Relaxed point defects in YB2 (P6/mmm)

Each is one defect in a periodic cell, named by the atoms that it adds and removes. Nearby atoms may have rearranged, and its site needn't be the most stable one. Unless it was free, the lattice is the bulk crystal's, which may come from another functional.

One interstitial H atom (B24HY12), relaxed in r2SCAN with the lattice free:
37
Lattice="-3.3056 -5.7254 3.8659 -9.9167 -5.7254 0 0 -11.4508 0" pbc="T T T"
Y -8.266 -14.338 0.017
Y -6.637 -11.485 0.012
Y -3.277 -11.487 0.012
Y -4.955 -8.576 0.012
Y -9.907 -5.746 0.017
Y -6.611 -5.738 0.017
Y -3.302 -5.739 0
Y -0.004 -5.746 0
Y -1.647 -2.886 0
B -11.565 -18.16 1.945
B -9.967 -15.258 1.9
B -6.558 -15.256 1.9
B -9.928 -13.376 1.93
B -6.602 -13.38 1.929
B -3.296 -13.383 1.933
B -11.57 -12.422 1.938
B -8.271 -12.421 1.945
B -4.955 -12.42 1.926
B -11.567 -10.516 1.946
B -8.269 -10.52 1.933
B -4.956 -10.516 1.942
B -1.653 -10.509 1.929
B -9.915 -9.565 1.938
B -6.606 -9.564 1.926
B -3.307 -9.563 1.926
B -9.91 -7.666 1.93
B -6.614 -7.659 1.929
B -3.303 -7.645 1.933
B -8.26 -6.759 1.9
B -4.949 -6.692 1.945
B -4.947 -4.78 1.93
B -3.3 -3.835 1.938
B -8.262 -16.241 1.952
H -8.262 -16.241 3.221
Y -11.57 -14.34 3.858
Y -4.961 -14.326 3.858
Y -8.254 -8.606 3.858
